Relaxed structures from a DFT study of an O vacancy near the interface of amorphous HfO2 on amorphous In2O3

They can include metastable forms and reference structures, such as a clean host or a free molecule. Learned potentials proposed many of the starting structures, and made any amorphous part.

A reaction's end (H2Hf40In52O157, charge +2), relaxed in r2SCAN:
251
Lattice="11 0 0 0 11 0 0 0 26.2338" pbc="T T T"
O 7.78 3.684 -0.002
O 10.869 9.502 0.002
Hf 7.716 8.142 0.213
Hf 5.681 5.42 0.334
O 9.527 7.154 0.262
O 5.822 9.455 0.277
O 10.983 4.588 0.434
In 1.845 5.675 0.495
O 3.964 6.382 0.496
In 9.808 0.24 0.644
O 1.038 0.831 0.583
O 7.702 0.907 0.751
O 2.704 3.675 1
O 2.772 9.665 1.117
In 4.274 8.248 1.336
In 5.701 0.331 1.407
In 0.745 2.908 1.422
O 3.754 1.268 1.604
O 6.565 7.122 1.618
O 8.671 9.372 1.641
O 9.881 2.001 1.916
In 10.758 8.302 1.865
O 1.547 7.191 2.035
In 7.891 2.859 2.053
O 5.601 4.564 2.123
In 2.103 0.137 2.459
O 6.084 1.988 2.667
In 4.191 3.047 2.704
O 0.98 4.709 2.941
O 0.218 10.121 3.066
O 8.188 4.667 3.201
O 5.621 10.157 3.24
O 1.327 1.929 3.307
O 4.311 7.426 3.345
In 7.498 9.206 3.299
In 6.332 6.005 3.465
In 10.132 5.324 3.605
In 2.373 6.388 3.747
O 10.002 7.428 3.684
In 10.263 1.44 3.948
O 8.232 1.962 4.096
O 3.502 4.492 4.168
O 7.097 7.621 4.478
O 2.699 10.523 4.485
In 6.34 0.92 4.597
O 4.35 1.981 4.662
In 1.583 3.562 4.665
In 4.263 9.005 4.795
O 10.406 3.424 4.89
O 7.918 10.395 4.949
In 0.816 9.553 5.036
O 2.264 7.998 5.218
In 8.175 3.689 5.336
O 6.343 5.046 5.417
O 1.31 5.558 5.577
In 8.906 7.547 5.555
O 10.711 0.422 5.687
O 9.215 5.529 5.721
In 4.778 3.683 5.833
In 3.237 0.814 6.122
O 5.122 10.637 6.124
O 6.706 2.418 6.235
O 1.877 2.489 6.418
O 10.372 8.819 6.468
O 4.604 7.875 6.619
In 9.006 10.504 6.675
In 10.789 4.869 6.919
In 2.626 6.697 6.947
In 5.99 6.315 7.18
O 7.61 7.859 7.166
O 4.142 5.157 7.255
In 0.334 1.545 7.485
O 4.247 2.273 7.484
O 1.886 10.788 7.545
O 9.823 3.105 7.661
In 5.727 9.325 7.812
In 6.084 1.405 7.936
O 7.415 10.746 8.086
O 1.511 4.865 8.161
O 10.143 0.06 8.405
In 3.009 3.557 8.545
O 1.546 7.547 8.49
In 0.394 9.252 8.543
O 7.218 5.117 8.61
O 9.907 5.928 8.648
O 4.712 10.883 8.975
In 8.23 7.188 9.076
O 5.967 7.654 9.075
O 1.539 2.043 9.297
In 8.999 4.001 9.377
In 2.695 0.23 9.519
O 9.56 8.816 9.654
O 6.537 2.235 9.787
In 0.831 5.914 9.781
In 8.611 10.767 9.992
O 4.071 4.13 10.184
In 6.064 4.325 10.178
O 1.361 9.912 10.382
O 9.329 1.725 10.66
O 10.601 4.296 10.672
In 5.463 0.723 10.878
O 6.649 9.976 10.873
In 0.343 2.408 10.961
In 5.689 7.975 11.129
O 7.93 7.298 11.187
O 3.614 7.446 11.209
O 3.492 1.052 11.332
O 7.919 4.231 11.289
O 0.479 7.114 11.411
O 1.878 4.777 11.556
O 5.795 5.848 11.679
In 9.723 8.239 11.753
In 1.998 8.561 11.838
In 3.761 5.436 11.965
O 8.95 10.232 12.135
In 8.091 2.426 12.276
O 6.529 1.141 12.594
In 7.658 5.846 12.728
O 0.965 1.684 12.791
In 0.263 5.32 12.755
In 3.072 2.276 13.006
O 4.548 3.681 13.124
H 10.262 3.857 13.207
O 5.83 8.569 13.198
O 0.187 9.004 13.235
In 7.067 10.202 13.186
O 9.541 6.685 13.353
O 3.099 9.019 13.545
In 10.167 10.782 13.725
O 9.309 1.728 13.9
O 7.288 3.557 14.074
O 1.695 3.849 14.221
O 4.071 6.062 14.195
O 0.875 6.345 14.544
O 3.62 0.996 14.57
Hf 0.25 2.588 14.617
O 6.825 6.02 14.624
Hf 4.503 8.085 14.743
Hf 5.422 4.361 14.804
H 9.416 4.471 14.824
O 8.929 9.314 14.848
In 2.212 10.4 14.767
Hf 10.518 7.797 14.96
O 6.965 0.341 15.128
O 0.517 0.533 15.145
Hf 7.866 2.21 15.508
O 9.751 3.883 15.518
Hf 2.459 5.489 15.509
O 1.073 8.81 15.716
O 3.628 3.882 15.942
O 6.138 8.421 15.868
O 3.819 9.761 16.059
Hf 4.884 0.634 16.175
O 5.897 2.625 16.174
O 9.303 6.541 16.244
O 3.289 7.208 16.298
O 9.18 1.018 16.485
Hf 7.175 6.901 16.462
O 0.841 2.498 16.591
Hf 8.174 10.197 16.603
O 5.721 5.415 16.736
O 10.165 9.844 17.247
O 8.052 3.32 17.326
O 1.714 5.082 17.342
Hf 9.379 4.83 17.389
Hf 2.258 8.578 17.361
O 6.224 10.722 17.434
Hf 0.072 0.748 17.477
O 3.678 1.229 17.603
Hf 2.562 3.146 17.651
O 8.002 8.43 17.709
O 1.646 10.489 17.818
Hf 6.248 4.027 18.001
O 0.653 7.518 18.116
O 7.697 5.657 18.265
O 4.405 3.487 18.536
O 10.604 4.494 18.827
O 8.342 10.542 18.849
Hf 10.007 8.649 18.886
O 1.49 1.698 18.953
O 10.062 1.603 19.067
Hf 6.522 9.735 19.137
O 3.191 9.066 19.166
O 5.872 7.856 19.312
Hf 2.932 0.184 19.375
Hf 1.222 5.861 19.37
O 2.128 3.922 19.617
O 3.154 6.291 19.56
O 9.03 7.248 19.932
O 4.954 10.774 19.91
O 6.142 4.505 20.063
Hf 0.241 2.953 20.16
Hf 7.144 6.445 20.247
O 10.481 9.974 20.284
Hf 8.906 0.653 20.46
Hf 4.099 3.703 20.519
Hf 4.028 7.707 20.484
O 7.185 1.848 20.617
O 0.475 7.491 20.599
O 3.671 1.744 20.779
O 7.141 10.262 21.095
O 0.305 4.951 21.18
O 1.936 10.777 21.194
O 8.444 5.155 21.287
O 9.574 2.527 21.372
O 5.475 6.711 21.484
Hf 5.616 0.817 21.565
Hf 0.855 9.136 21.745
Hf 9.899 6.559 21.844
Hf 7.453 3.529 21.86
O 1.092 2.497 21.993
O 3.191 4.739 21.974
O 7.795 7.605 22.025
O 2.78 8.101 22.008
O 5.365 2.893 22.161
O 9.292 0.16 22.407
O 10.012 8.553 22.639
O 4.245 10.949 22.738
Hf 2.46 1.087 22.829
Hf 8.041 9.582 22.897
Hf 1.319 4.467 23.018
O 6.448 4.833 23.181
O 0.689 6.505 23.167
Hf 10.217 1.813 23.316
Hf 6.441 6.852 23.384
O 6.768 0.373 23.542
O 8.199 2.832 23.555
Hf 4.435 4.414 23.613
O 6.15 8.877 23.645
O 0.796 0.617 23.814
O 2.986 2.839 23.816
O 1.169 9.068 23.814
O 9.27 6.289 23.899
O 4.525 6.465 23.911
O 10.762 3.683 24.016
Hf 2.616 7.335 23.979
O 2.492 5.244 24.515
Hf 5.014 10.327 24.547
Hf 10.475 7.893 24.68
O 8.582 9.025 24.802
O 3.119 0.445 24.87
O 3.526 8.919 24.927
O 9.343 1.169 25.053
Hf 7.405 1.797 25.118
In 9.403 4.771 25.347
O 6.9 6.571 25.385
O 4.998 3.866 25.489
O 5.465 1.129 25.612
O 1.285 7.388 25.595
Hf 1.775 10.098 25.57
In 3.536 2.251 25.881

A reaction's end (H2Hf40In52O157, charge +2), relaxed in r2SCAN:
251
Lattice="11 0 0 0 11 0 0 0 26.2338" pbc="T T T"
O 7.764 3.717 0.007
O 10.866 9.51 0
Hf 7.709 8.148 0.203
Hf 5.712 5.411 0.335
O 9.525 7.155 0.252
O 5.819 9.453 0.28
O 10.988 4.597 0.44
In 1.857 5.677 0.469
O 3.986 6.372 0.486
In 9.803 0.249 0.645
O 1.028 0.841 0.591
O 7.697 0.922 0.753
O 2.699 3.682 1.008
O 2.761 9.671 1.113
In 4.253 8.245 1.311
In 5.695 0.333 1.406
In 0.739 2.917 1.433
O 3.747 1.273 1.607
O 6.593 7.107 1.616
O 8.674 9.377 1.631
O 9.873 2.012 1.927
In 10.76 8.295 1.854
O 1.553 7.178 2.024
In 7.881 2.867 2.057
O 5.603 4.562 2.131
In 2.094 0.141 2.458
O 6.078 1.988 2.673
In 4.186 3.051 2.708
O 0.965 4.704 2.971
O 0.221 10.107 3.062
O 8.183 4.671 3.223
O 5.624 10.158 3.235
O 1.317 1.932 3.321
O 4.315 7.42 3.328
In 7.499 9.204 3.285
In 6.305 6.021 3.469
In 10.126 5.325 3.633
In 2.369 6.378 3.742
O 10.004 7.426 3.685
In 10.252 1.452 3.958
O 8.222 1.97 4.104
O 3.493 4.492 4.178
O 7.091 7.63 4.479
O 2.7 10.518 4.48
In 6.34 0.915 4.597
O 4.346 1.983 4.666
In 1.574 3.561 4.69
In 4.271 8.998 4.782
O 10.393 3.421 4.942
O 7.933 10.395 4.931
In 0.82 9.55 5.029
O 2.269 7.989 5.203
In 8.15 3.709 5.329
O 6.326 5.053 5.422
In 8.901 7.554 5.549
O 1.304 5.551 5.611
O 10.717 0.428 5.688
In 4.77 3.678 5.842
O 9.209 5.535 5.762
In 3.243 0.806 6.115
O 5.127 10.623 6.104
O 6.699 2.426 6.241
O 1.886 2.489 6.44
O 10.377 8.818 6.463
O 4.611 7.858 6.606
In 9.015 10.508 6.66
In 2.634 6.698 6.939
In 10.78 4.859 6.96
In 5.993 6.296 7.2
O 7.623 7.847 7.176
O 4.133 5.144 7.275
In 0.337 1.544 7.498
O 4.247 2.258 7.497
O 1.878 10.787 7.523
O 9.869 3.106 7.771
In 5.752 9.301 7.794
In 6.091 1.404 7.942
O 7.418 10.748 8.054
O 1.488 4.84 8.215
O 10.142 0.053 8.402
O 1.545 7.542 8.475
In 0.38 9.238 8.54
In 3.007 3.55 8.552
O 7.236 5.088 8.621
O 9.926 5.881 8.747
O 4.705 10.844 8.932
In 8.236 7.164 9.087
O 5.967 7.614 9.06
O 1.534 2.039 9.334
In 2.69 0.212 9.475
In 9.038 3.989 9.486
O 9.554 8.806 9.642
O 6.52 2.177 9.826
In 0.864 5.94 9.817
In 8.611 10.759 9.969
O 4.066 4.073 10.213
In 6.055 4.297 10.167
O 1.34 9.933 10.364
O 9.311 1.743 10.661
In 5.47 0.59 10.841
O 6.697 9.906 10.785
In 0.328 2.397 10.992
O 10.558 4.318 10.956
In 5.715 7.963 11.118
O 7.955 7.279 11.196
O 3.635 7.489 11.206
O 3.499 0.909 11.317
O 7.875 4.19 11.311
O 0.504 7.223 11.383
O 1.897 4.907 11.52
O 5.811 5.838 11.669
In 9.727 8.28 11.761
In 2.034 8.634 11.838
In 3.788 5.468 11.967
O 8.935 10.263 12.12
In 7.961 2.347 12.26
O 6.448 1.024 12.596
In 7.686 5.847 12.733
O 1.01 1.783 12.841
In 0.372 5.515 12.793
In 3.135 2.16 12.931
H 9.627 4.129 12.947
O 4.438 3.69 13.128
O 5.834 8.556 13.184
O 9.596 6.731 13.346
O 0.199 9.077 13.251
In 7.102 10.154 13.283
O 3.119 9.07 13.55
H 9.504 4.232 13.69
In 10.165 10.834 13.7
O 9.332 1.779 13.841
O 7.158 3.458 14.023
O 1.326 4.093 14.23
O 4.072 6.082 14.195
O 0.966 6.578 14.53
O 3.624 1.01 14.586
O 6.866 5.963 14.62
Hf 0.182 2.587 14.746
Hf 4.498 8.107 14.749
Hf 5.394 4.348 14.799
O 8.882 9.365 14.799
In 2.216 10.421 14.8
Hf 10.524 7.893 15.007
O 6.972 0.392 15.149
O 0.5 0.521 15.163
Hf 7.922 2.302 15.541
Hf 2.431 5.533 15.511
O 9.684 3.71 15.578
O 6.164 8.423 15.826
O 1.098 8.871 15.763
O 3.541 3.867 15.875
O 3.84 9.781 16.073
Hf 4.907 0.668 16.184
O 5.892 2.67 16.199
O 9.325 6.58 16.235
O 3.297 7.226 16.308
Hf 7.195 6.895 16.448
O 9.196 1.004 16.472
O 0.912 2.436 16.613
Hf 8.149 10.225 16.601
O 5.689 5.43 16.697
O 10.149 9.807 17.206
Hf 9.409 4.78 17.268
O 1.693 5.094 17.33
O 8.023 3.302 17.4
Hf 2.279 8.585 17.391
O 6.214 10.724 17.439
Hf 0.067 0.719 17.498
O 3.685 1.248 17.616
Hf 2.567 3.156 17.661
O 7.978 8.444 17.708
O 1.642 10.488 17.857
Hf 6.24 4.063 17.989
O 0.654 7.536 18.11
O 7.683 5.674 18.217
O 4.392 3.528 18.531
O 10.595 4.484 18.777
O 8.342 10.556 18.838
Hf 9.992 8.646 18.87
O 1.489 1.708 18.974
O 10.057 1.605 19.063
Hf 6.521 9.744 19.143
O 3.214 9.09 19.186
O 5.862 7.871 19.321
Hf 2.938 0.206 19.387
Hf 1.19 5.867 19.355
O 3.124 6.32 19.529
O 2.119 3.942 19.618
O 9.028 7.246 19.923
O 4.965 10.809 19.909
Hf 0.225 2.97 20.145
O 6.142 4.512 20.06
Hf 7.147 6.444 20.21
O 10.476 9.978 20.262
Hf 8.899 0.666 20.46
Hf 4.094 3.722 20.517
Hf 4.022 7.7 20.483
O 7.183 1.86 20.628
O 0.466 7.499 20.593
O 3.667 1.765 20.785
O 7.146 10.279 21.094
O 0.281 4.962 21.165
O 1.929 10.792 21.201
O 8.428 5.173 21.292
O 9.566 2.54 21.368
O 5.476 6.694 21.468
Hf 5.613 0.836 21.567
Hf 0.847 9.146 21.731
Hf 9.889 6.573 21.838
Hf 7.445 3.544 21.861
O 1.08 2.513 21.993
O 3.184 4.756 21.969
O 7.789 7.626 22.012
O 2.773 8.113 22.001
O 5.359 2.912 22.161
O 9.296 0.171 22.404
O 10.009 8.566 22.632
O 4.241 10.966 22.74
Hf 2.45 1.103 22.83
Hf 8.041 9.591 22.893
Hf 1.308 4.48 23.007
O 6.444 4.839 23.197
O 0.686 6.516 23.157
Hf 10.211 1.831 23.314
Hf 6.434 6.861 23.361
O 6.767 0.386 23.547
O 8.194 2.842 23.556
Hf 4.428 4.428 23.614
O 6.148 8.888 23.641
O 0.79 0.638 23.825
O 2.981 2.853 23.815
O 1.164 9.084 23.806
O 9.268 6.304 23.895
O 4.513 6.483 23.887
O 10.754 3.704 24.015
Hf 2.61 7.349 23.967
O 2.485 5.255 24.51
Hf 5.01 10.337 24.542
Hf 10.473 7.907 24.672
O 8.585 9.039 24.799
O 3.115 0.456 24.872
O 3.521 8.928 24.926
O 9.338 1.187 25.057
Hf 7.399 1.808 25.115
In 9.404 4.797 25.357
O 6.891 6.588 25.37
O 4.992 3.871 25.488
O 5.46 1.133 25.616
O 1.283 7.4 25.589
Hf 1.767 10.11 25.563
In 3.532 2.261 25.882

A reaction's end (H2Hf40In52O157, charge +2), relaxed in r2SCAN:
251
Lattice="11 0 0 0 11 0 0 0 26.2338" pbc="T T T"
O 10.876 9.501 0.003
Hf 7.717 8.145 0.206
Hf 5.655 5.44 0.335
O 9.529 7.153 0.258
O 5.829 9.457 0.272
O 10.984 4.596 0.445
In 1.839 5.69 0.51
O 3.949 6.405 0.504
In 9.82 0.24 0.625
O 1.054 0.836 0.575
O 7.715 0.9 0.742
O 2.711 3.682 0.999
O 2.781 9.673 1.11
In 5.715 0.332 1.394
In 0.758 2.911 1.415
In 4.282 8.263 1.356
O 3.769 1.27 1.595
O 6.566 7.142 1.635
O 8.675 9.361 1.649
O 9.898 1.997 1.892
In 10.748 8.308 1.868
In 7.907 2.848 2.035
O 1.546 7.221 2.047
O 5.584 4.581 2.123
In 2.116 0.144 2.448
O 6.087 2 2.651
In 4.183 3.053 2.703
O 1 4.751 2.948
O 0.215 10.149 3.063
O 8.19 4.657 3.186
O 5.633 10.15 3.242
O 1.36 1.943 3.299
In 7.506 9.168 3.309
O 4.309 7.434 3.358
In 6.362 5.987 3.47
In 10.129 5.333 3.602
O 10.012 7.445 3.714
In 2.372 6.394 3.756
In 10.287 1.415 3.914
O 8.244 1.922 4.069
O 3.496 4.487 4.187
O 7.122 7.593 4.508
O 2.705 10.514 4.486
In 6.349 0.913 4.563
O 4.357 1.97 4.658
In 1.557 3.584 4.679
O 10.399 3.411 4.798
In 4.273 9.007 4.808
In 0.809 9.54 5.017
O 7.902 10.371 4.959
O 2.267 7.998 5.231
In 8.216 3.643 5.325
O 6.353 5.02 5.424
O 1.301 5.553 5.632
In 8.923 7.527 5.615
O 10.729 0.425 5.678
O 9.212 5.5 5.706
In 4.777 3.676 5.828
In 3.215 0.824 6.105
O 6.718 2.398 6.221
O 5.134 10.665 6.169
O 1.868 2.512 6.431
O 10.38 8.841 6.474
O 4.633 7.864 6.611
In 9.014 10.525 6.657
In 10.748 4.925 7.005
In 2.64 6.701 6.955
In 6.011 6.278 7.174
O 7.593 7.83 7.217
O 4.143 5.144 7.277
In 0.35 1.533 7.489
O 4.222 2.279 7.484
O 9.755 3.055 7.503
O 1.879 10.829 7.563
In 6.006 1.288 7.82
In 5.765 9.249 7.849
O 7.423 10.717 8.089
O 1.472 4.872 8.25
O 10.132 0.061 8.404
O 10.11 6.359 8.422
In 2.992 3.571 8.541
O 1.716 7.64 8.542
In 0.364 9.208 8.55
O 7.295 5.045 8.611
O 4.7 10.852 8.958
In 8.285 7.102 9.104
O 5.926 7.539 9.104
In 8.598 3.292 9.204
O 1.5 2.093 9.343
In 2.651 0.237 9.531
O 6.634 2.298 9.607
O 9.577 8.803 9.717
In 0.788 6.083 9.752
In 8.64 10.725 9.991
O 4.054 4.094 10.223
In 6.045 4.441 10.2
O 10.253 4.359 10.217
O 1.351 9.891 10.398
O 9.33 1.79 10.647
In 5.535 0.658 10.783
O 6.667 9.894 10.819
H 9.585 4.583 10.902
In 0.422 2.761 11.019
In 5.647 7.911 11.15
O 7.936 7.224 11.197
O 3.567 0.996 11.282
O 7.907 4.232 11.334
O 3.519 7.354 11.254
O 1.605 4.664 11.494
O 0.455 7.104 11.506
O 5.729 5.821 11.758
In 9.681 8.253 11.84
In 1.977 8.587 11.896
In 3.623 5.36 11.971
O 8.963 10.285 12.084
In 8.065 2.452 12.357
O 6.541 1.103 12.5
O 0.974 1.81 12.793
In 7.645 5.847 12.808
In 3.103 2.145 12.947
H 10.171 3.972 12.874
In 0.224 5.485 13.021
O 4.393 3.69 13.138
O 5.818 8.572 13.168
In 7.097 10.186 13.217
O 0.194 9.063 13.301
O 9.484 6.805 13.454
O 3.136 9.077 13.547
In 10.21 10.874 13.631
O 9.318 1.764 13.905
O 7.168 3.51 14.086
O 3.985 6.088 14.187
O 1.484 4.079 14.293
O 3.637 1.017 14.585
O 6.72 6.017 14.639
Hf 0.187 2.661 14.695
O 0.811 6.534 14.742
Hf 4.515 8.111 14.75
O 8.806 9.42 14.67
Hf 5.353 4.354 14.825
In 2.241 10.437 14.812
O 6.919 0.406 15.112
O 0.506 0.561 15.134
Hf 10.471 8.033 15.169
Hf 7.93 2.293 15.578
O 9.696 3.719 15.598
Hf 2.425 5.558 15.564
O 1.203 8.88 15.747
O 6.216 8.481 15.802
O 3.562 3.888 15.931
O 3.877 9.788 16.07
Hf 4.915 0.662 16.191
O 5.897 2.662 16.223
O 9.233 6.602 16.283
O 3.352 7.232 16.353
O 9.157 0.913 16.501
Hf 7.139 6.881 16.484
Hf 8.073 10.154 16.509
O 0.894 2.442 16.61
O 5.668 5.405 16.74
O 10.068 9.502 16.931
Hf 9.403 4.79 17.28
Hf 0.069 0.752 17.443
O 8.038 3.289 17.423
O 1.71 5.085 17.38
Hf 2.273 8.558 17.423
O 6.245 10.77 17.462
O 3.655 1.214 17.612
Hf 2.569 3.155 17.675
O 7.854 8.43 17.748
O 1.541 10.45 17.892
Hf 6.241 4.03 18.012
O 0.64 7.524 18.113
O 7.66 5.651 18.246
O 4.398 3.474 18.555
O 10.595 4.481 18.785
Hf 9.917 8.658 18.818
O 8.459 10.459 18.795
O 10.066 1.594 19.033
O 1.488 1.709 18.956
Hf 6.562 9.722 19.128
O 3.196 9.096 19.202
O 5.846 7.876 19.348
Hf 2.931 0.196 19.389
Hf 1.193 5.86 19.378
O 3.124 6.335 19.532
O 2.129 3.931 19.642
O 9.045 7.235 19.901
O 4.974 10.778 19.903
Hf 0.23 2.96 20.141
O 6.134 4.495 20.08
Hf 7.146 6.433 20.22
O 10.49 9.942 20.235
Hf 8.929 0.634 20.438
Hf 4.096 3.694 20.535
Hf 4.028 7.702 20.5
O 7.2 1.83 20.599
O 0.495 7.455 20.632
O 3.662 1.735 20.791
O 7.192 10.261 21.055
O 0.281 4.935 21.181
O 1.923 10.781 21.203
O 9.578 2.51 21.348
O 8.433 5.156 21.282
O 5.479 6.683 21.486
Hf 5.627 0.807 21.551
Hf 0.848 9.126 21.725
Hf 7.451 3.518 21.84
Hf 9.899 6.554 21.838
O 1.085 2.493 21.994
O 3.195 4.748 21.979
O 7.8 7.608 22
O 2.781 8.098 22.024
O 5.371 2.877 22.155
O 9.324 0.144 22.38
O 10.014 8.546 22.631
O 4.253 10.942 22.728
Hf 2.465 1.084 22.825
Hf 8.053 9.575 22.885
Hf 1.317 4.461 23.02
O 6.454 4.813 23.19
O 0.67 6.484 23.19
Hf 10.228 1.808 23.297
Hf 6.464 6.833 23.371
O 6.782 0.355 23.514
O 8.208 2.811 23.529
Hf 4.438 4.417 23.619
O 6.162 8.863 23.631
O 0.806 0.618 23.826
O 2.99 2.84 23.813
O 1.162 9.061 23.808
O 9.242 6.291 23.893
O 4.542 6.461 23.925
O 10.761 3.676 24.021
Hf 2.622 7.331 23.983
O 2.496 5.242 24.517
Hf 5.023 10.319 24.531
Hf 10.479 7.887 24.674
O 8.589 9.025 24.795
O 3.133 0.442 24.863
O 3.529 8.92 24.917
O 9.348 1.148 25.03
Hf 7.419 1.791 25.101
In 9.409 4.774 25.344
O 6.895 6.573 25.394
O 4.995 3.873 25.499
O 5.481 1.125 25.592
O 1.289 7.393 25.598
Hf 1.78 10.099 25.555
In 3.544 2.249 25.876
O 7.803 3.66 26.213

A reaction's end (H2Hf40In52O157, charge +2), relaxed in r2SCAN:
251
Lattice="11 0 0 0 11 0 0 0 26.2338" pbc="T T T"
O 10.875 9.503 0
Hf 7.72 8.146 0.198
Hf 5.679 5.424 0.325
O 9.53 7.162 0.264
O 5.831 9.463 0.277
O 10.978 4.585 0.424
In 1.843 5.668 0.474
O 3.963 6.383 0.506
O 1.034 0.834 0.596
In 9.812 0.238 0.659
O 7.703 0.915 0.765
O 2.698 3.671 1.003
O 2.772 9.658 1.126
In 4.288 8.253 1.335
In 5.7 0.334 1.412
In 0.734 2.908 1.423
O 3.753 1.267 1.61
O 6.554 7.144 1.622
O 8.665 9.373 1.639
O 9.869 2.006 1.939
In 10.744 8.295 1.855
O 1.522 7.168 2.024
In 7.876 2.858 2.055
O 5.611 4.556 2.112
In 2.097 0.135 2.462
O 6.081 1.977 2.699
In 4.196 3.045 2.701
O 0.95 4.685 2.941
O 0.204 10.121 3.048
O 8.176 4.664 3.201
O 5.593 10.144 3.236
O 1.311 1.92 3.318
In 7.468 9.188 3.279
O 4.303 7.415 3.35
In 6.304 6.009 3.459
In 10.113 5.334 3.595
In 2.366 6.376 3.723
O 9.997 7.438 3.694
In 10.247 1.459 3.966
O 8.215 1.975 4.138
O 3.501 4.479 4.152
O 7.082 7.613 4.48
O 2.665 10.531 4.508
In 6.322 0.905 4.634
O 4.333 1.967 4.685
In 1.596 3.549 4.654
In 4.241 9.006 4.797
O 10.411 3.431 4.942
O 7.9 10.39 4.924
In 0.778 9.54 5.005
O 2.241 8 5.187
In 8.123 3.702 5.342
O 6.314 5.038 5.411
O 1.311 5.554 5.548
In 8.882 7.555 5.563
O 10.693 0.434 5.701
O 9.18 5.533 5.698
In 4.771 3.656 5.848
O 5.09 10.608 6.13
In 3.228 0.804 6.152
O 6.683 2.408 6.305
O 1.874 2.518 6.45
O 10.339 8.842 6.457
O 4.571 7.869 6.627
In 8.967 10.531 6.658
In 10.77 4.807 6.835
In 2.612 6.701 6.903
O 4.094 5.142 7.216
In 5.947 6.304 7.172
O 7.562 7.896 7.166
In 0.31 1.552 7.5
O 4.231 2.265 7.538
O 1.848 10.831 7.582
O 9.812 3.1 7.699
In 5.71 9.314 7.852
In 6.059 1.432 8.059
O 1.445 4.917 8.15
O 7.386 10.781 8.069
O 10.099 0.06 8.412
O 1.536 7.621 8.414
In 2.937 3.582 8.502
O 9.814 5.952 8.528
In 0.388 9.317 8.511
O 7.177 5.059 8.565
O 4.644 10.849 8.986
In 8.171 7.21 9.062
O 5.916 7.569 9.071
O 1.492 2.084 9.312
In 9.005 4.042 9.377
In 2.634 0.272 9.562
In 0.643 6.102 9.603
O 9.615 8.746 9.655
O 6.399 2.163 10.011
In 8.612 10.728 9.997
O 4.001 4.284 10.096
In 6.008 4.353 10.15
O 1.348 9.877 10.405
O 9.326 1.735 10.726
O 10.629 4.474 10.659
O 6.698 9.828 10.662
In 5.373 0.424 10.965
In 0.384 2.59 11.008
O 7.906 4.194 11.218
O 7.967 7.193 11.172
In 5.728 7.873 11.155
O 3.611 7.341 11.265
O 3.443 1.006 11.379
O 0.628 6.974 11.445
O 5.8 5.777 11.729
In 9.77 8.144 11.732
O 1.947 4.122 11.891
In 2.045 8.539 11.862
In 3.714 5.342 11.972
In 7.701 2.32 12.06
O 8.984 10.168 12.101
O 6.473 0.829 12.643
In 7.724 5.722 12.744
O 0.825 1.605 12.806
In 0.301 5.243 12.794
In 2.979 2.352 12.987
O 4.569 3.649 13.117
H 10.246 3.746 13.16
O 5.839 8.579 13.161
O 0.219 8.974 13.164
H 9.579 2.579 13.335
O 9.591 6.652 13.314
In 10.495 10.935 13.285
In 7.264 10.042 13.424
O 3.123 9.08 13.547
O 9.248 1.732 13.773
O 7.238 3.462 13.947
O 4.066 6.056 14.184
O 1.625 3.829 14.424
O 0.926 6.372 14.494
O 3.579 1.084 14.598
O 6.89 5.952 14.62
Hf 4.511 8.098 14.73
Hf 0.242 2.564 14.827
Hf 5.433 4.36 14.787
O 8.878 9.264 14.816
In 2.245 10.44 14.836
Hf 10.525 7.826 14.934
O 0.459 0.468 15.106
O 7.026 0.401 15.173
Hf 7.934 2.311 15.538
Hf 2.474 5.503 15.534
O 9.73 3.662 15.611
O 1.106 8.786 15.699
O 6.179 8.412 15.797
O 3.663 3.909 15.967
O 3.887 9.785 16.033
Hf 4.927 0.672 16.152
O 5.936 2.68 16.156
O 9.359 6.559 16.229
O 3.323 7.226 16.304
Hf 7.232 6.904 16.441
O 9.232 1.023 16.467
Hf 8.21 10.228 16.589
O 0.958 2.358 16.679
O 5.734 5.464 16.714
O 10.187 9.797 17.221
Hf 9.437 4.767 17.276
O 1.72 5.064 17.347
O 8.031 3.304 17.4
Hf 2.263 8.558 17.37
O 6.235 10.713 17.422
Hf 0.072 0.686 17.533
O 3.731 1.233 17.616
Hf 2.622 3.133 17.671
O 7.997 8.445 17.714
O 1.704 10.488 17.771
Hf 6.263 4.083 17.991
O 0.672 7.509 18.118
O 7.724 5.675 18.229
O 4.441 3.487 18.556
O 10.62 4.466 18.787
O 8.37 10.559 18.833
Hf 10.012 8.621 18.873
O 1.511 1.651 19.021
O 10.069 1.6 19.075
Hf 6.552 9.729 19.116
O 3.188 9.052 19.176
O 5.88 7.857 19.321
Hf 2.963 0.172 19.375
Hf 1.223 5.837 19.365
O 2.15 3.904 19.62
O 3.159 6.28 19.552
O 9.045 7.241 19.94
O 4.978 10.754 19.913
O 6.168 4.513 20.068
Hf 0.252 2.944 20.152
Hf 7.165 6.438 20.22
O 10.519 9.963 20.244
Hf 8.909 0.656 20.466
Hf 4.125 3.698 20.53
Hf 4.043 7.688 20.479
O 7.198 1.847 20.633
O 0.489 7.472 20.597
O 3.706 1.734 20.779
O 7.17 10.263 21.084
O 0.313 4.938 21.17
O 1.965 10.761 21.208
O 8.451 5.159 21.3
O 9.586 2.523 21.378
O 5.492 6.69 21.482
Hf 5.628 0.809 21.558
Hf 0.874 9.123 21.73
Hf 9.911 6.555 21.842
Hf 7.467 3.53 21.865
O 1.103 2.487 21.999
O 3.203 4.734 21.978
O 7.805 7.611 22.021
O 2.796 8.086 22.007
O 5.38 2.896 22.165
O 9.319 0.148 22.402
O 10.028 8.549 22.631
O 4.263 10.952 22.746
Hf 2.469 1.078 22.831
Hf 8.053 9.576 22.89
Hf 1.329 4.459 23.012
O 6.463 4.822 23.204
O 0.697 6.494 23.165
Hf 10.231 1.804 23.318
Hf 6.455 6.844 23.37
O 6.786 0.365 23.546
O 8.215 2.829 23.562
Hf 4.446 4.409 23.616
O 6.164 8.869 23.652
O 0.81 0.614 23.83
O 2.999 2.833 23.817
O 1.181 9.064 23.806
O 9.275 6.29 23.901
O 4.538 6.459 23.917
O 10.773 3.678 24.013
Hf 2.629 7.331 23.975
O 2.498 5.239 24.516
Hf 5.026 10.324 24.549
Hf 10.484 7.892 24.674
O 8.597 9.027 24.798
O 3.129 0.437 24.88
O 3.535 8.914 24.931
O 9.352 1.161 25.062
Hf 7.415 1.788 25.117
In 9.4 4.756 25.331
O 6.907 6.571 25.386
O 4.991 3.866 25.498
O 5.472 1.131 25.615
O 1.293 7.392 25.59
Hf 1.781 10.089 25.566
In 3.534 2.249 25.882
O 7.78 3.678 26.231
